Relaxed surfaces of CsFrPtSb2 (Cmcm)

Miller indices refer to the conventional cell with roughly a = 7.6 Å, b = 14.9 Å, c = 6.9 Å. A slab's termination, or an adsorbate's site, needn't be the most stable one. Unless it was free, the lattice is the bulk crystal's, which may come from another functional.

A (110) slab (4 Cs, 4 Fr, 4 Pt and 8 Sb atoms), relaxed in r2SCAN+rVV10 with the first 6 atoms held:
20
Lattice="6.9077 0 0 0 8.3555 0 0 0 28.7825" pbc="T T F"
Cs 5.181 0.825 12.348
Sb 1.727 2.779 12.924
Fr 1.727 6.592 13.668
Fr 5.181 3.758 15.114
Sb 5.181 7.572 15.858
Cs 1.727 1.17 16.434
Fr 5.181 0.51 8.573
Sb 5.181 4.229 9.116
Cs 1.727 5.857 9.34
Sb 1.727 1.632 10.339
Pt 3.476 3.521 11.064
Pt 6.886 3.521 11.064
Sb 5.181 5.479 11.614
Sb 1.727 4.872 17.169
Pt 0.022 6.83 17.719
Pt 3.432 6.83 17.719
Sb 5.181 0.363 18.443
Cs 5.181 4.493 19.443
Sb 1.727 6.122 19.666
Fr 1.727 1.486 20.21

A (010) slab (4 Cs, 4 Fr, 4 Pt and 8 Sb atoms), relaxed in r2SCAN+rVV10:
20
Lattice="6.9077 0 0 0 7.5932 0 0 0 30.0372" pbc="T T F"
Cs 1.727 0 8.343
Sb 5.181 1.402 9.81
Sb 5.181 6.191 9.81
Fr 1.727 3.797 9.86
Pt 0.018 0 11.271
Pt 3.436 0 11.271
Sb 1.727 1.399 12.779
Sb 1.727 6.194 12.779
Fr 5.181 3.797 12.918
Cs 5.181 0 14.222
Cs 1.727 3.797 15.816
Fr 1.727 0 17.119
Sb 5.181 2.397 17.258
Sb 5.181 5.196 17.258
Pt 3.472 3.797 18.766
Pt 6.89 3.797 18.766
Fr 5.181 0 20.178
Sb 1.727 2.395 20.227
Sb 1.727 5.199 20.227
Cs 5.181 3.797 21.694

A (130) slab (6 Cs, 6 Fr, 6 Pt and 12 Sb atoms), relaxed in r2SCAN+rVV10:
30
Lattice="6.9077 0 0 0 13.6062 0 0 0 29.9415" pbc="T T F"
Cs 1.727 6.263 8.043
Sb 5.181 5.061 8.915
Fr 5.181 1.567 10.251
Sb 5.181 7.447 10.35
Pt 3.46 5.514 10.918
Pt 6.902 5.514 10.918
Sb 1.727 3.451 11.052
Fr 1.727 9.141 11.556
Cs 1.727 13.284 12.463
Sb 1.727 5.58 12.912
Sb 5.181 11.473 12.953
Cs 5.181 3.861 13.344
Fr 5.181 7.77 14.23
Sb 5.181 0.193 14.525
Pt 0 11.819 14.971
Pt 3.454 11.819 14.971
Sb 1.727 9.839 15.417
Fr 1.727 2.262 15.711
Cs 1.727 6.171 16.598
Sb 5.181 4.452 17.03
Sb 1.727 12.165 16.989
Cs 5.181 10.354 17.478
Fr 5.181 0.891 18.385
Sb 5.181 6.581 18.89
Pt 0.006 4.518 19.023
Pt 3.448 4.518 19.023
Sb 1.727 2.585 19.592
Fr 1.727 8.465 19.691
Sb 1.727 4.971 21.027
Cs 5.181 3.769 21.899

A (100) slab (6 Cs, 6 Fr, 6 Pt and 12 Sb atoms), relaxed in r2SCAN+rVV10:
30
Lattice="6.9077 0 0 0 14.8863 0 0 0 27.0947" pbc="T T F"
Sb 5.181 1.259 8.466
Sb 1.727 13.628 8.466
Cs 1.727 2.742 9.167
Cs 5.181 12.144 9.167
Fr 5.181 5.496 9.954
Fr 1.727 9.39 9.954
Pt 0 0 10.065
Pt 3.454 0 10.065
Sb 5.181 1.613 11.27
Sb 1.727 13.273 11.27
Sb 1.727 5.989 12.129
Sb 5.181 8.897 12.129
Fr 1.727 1.594 13.547
Cs 5.181 4.478 13.547
Pt 0 7.443 13.547
Pt 3.454 7.443 13.547
Cs 1.727 10.409 13.547
Fr 5.181 13.292 13.547
Sb 1.727 5.989 14.965
Sb 5.181 8.897 14.965
Sb 5.181 1.613 15.825
Sb 1.727 13.273 15.825
Pt 0 0 17.029
Pt 3.454 0 17.029
Fr 5.181 5.496 17.141
Fr 1.727 9.39 17.141
Cs 1.727 2.742 17.927
Cs 5.181 12.144 17.927
Sb 5.181 1.259 18.628
Sb 1.727 13.628 18.628

A (350) slab (12 Cs, 12 Fr, 12 Pt and 24 Sb atoms), relaxed in r2SCAN+rVV10 with the first 40 atoms held:
60
Lattice="6.9077 0 0 0 29.308 0 0 0 30.3783" pbc="T T F"
Sb 5.181 6.836 12.207
Sb 1.727 12.729 12.18
Fr 1.727 26.556 12.23
Cs 1.727 8.87 12.316
Pt 0 14.755 12.297
Pt 3.454 14.755 12.297
Cs 5.181 20.639 12.277
Fr 5.181 2.954 12.363
Sb 5.181 16.78 12.413
Sb 1.727 22.673 12.386
Sb 1.727 4.599 14.109
Sb 5.181 28.014 14.135
Cs 1.727 0.74 14.245
Pt 0 6.625 14.225
Pt 3.454 6.625 14.225
Cs 5.181 12.509 14.205
Fr 1.727 18.426 14.159
Sb 5.181 8.65 14.341
Sb 1.727 14.543 14.315
Fr 5.181 24.132 14.291
Sb 1.727 25.777 16.037
Cs 5.181 4.379 16.134
Fr 1.727 10.296 16.087
Sb 5.181 19.884 16.064
Sb 1.727 6.413 16.243
Fr 5.181 16.002 16.219
Cs 1.727 21.918 16.173
Pt 0 27.803 16.153
Pt 3.454 27.803 16.153
Sb 5.181 0.521 16.27
Fr 1.727 2.166 18.016
Sb 5.181 11.754 17.992
Sb 1.727 17.647 17.965
Fr 5.181 7.872 18.148
Cs 1.727 13.788 18.101
Pt 0 19.673 18.082
Pt 3.454 19.673 18.082
Cs 5.181 25.557 18.062
Sb 5.181 21.699 18.198
Sb 1.727 27.591 18.171
Cs 1.727 24.609 8.004
Sb 5.181 23.179 8.396
Fr 5.181 19.465 8.668
Cs 1.727 16.694 10.122
Sb 1.727 20.988 10.114
Sb 5.181 15.016 10.26
Pt 3.483 23.01 10.459
Pt 6.879 23.01 10.459
Sb 5.181 25.049 10.47
Fr 5.181 11.312 10.59
Fr 1.727 23.116 19.789
Sb 1.727 9.378 19.909
Pt 0.029 11.417 19.919
Pt 3.425 11.417 19.919
Sb 1.727 19.411 20.118
Sb 5.181 13.44 20.265
Cs 5.181 17.733 20.257
Fr 1.727 14.962 21.71
Sb 1.727 11.248 21.982
Cs 5.181 9.818 22.375
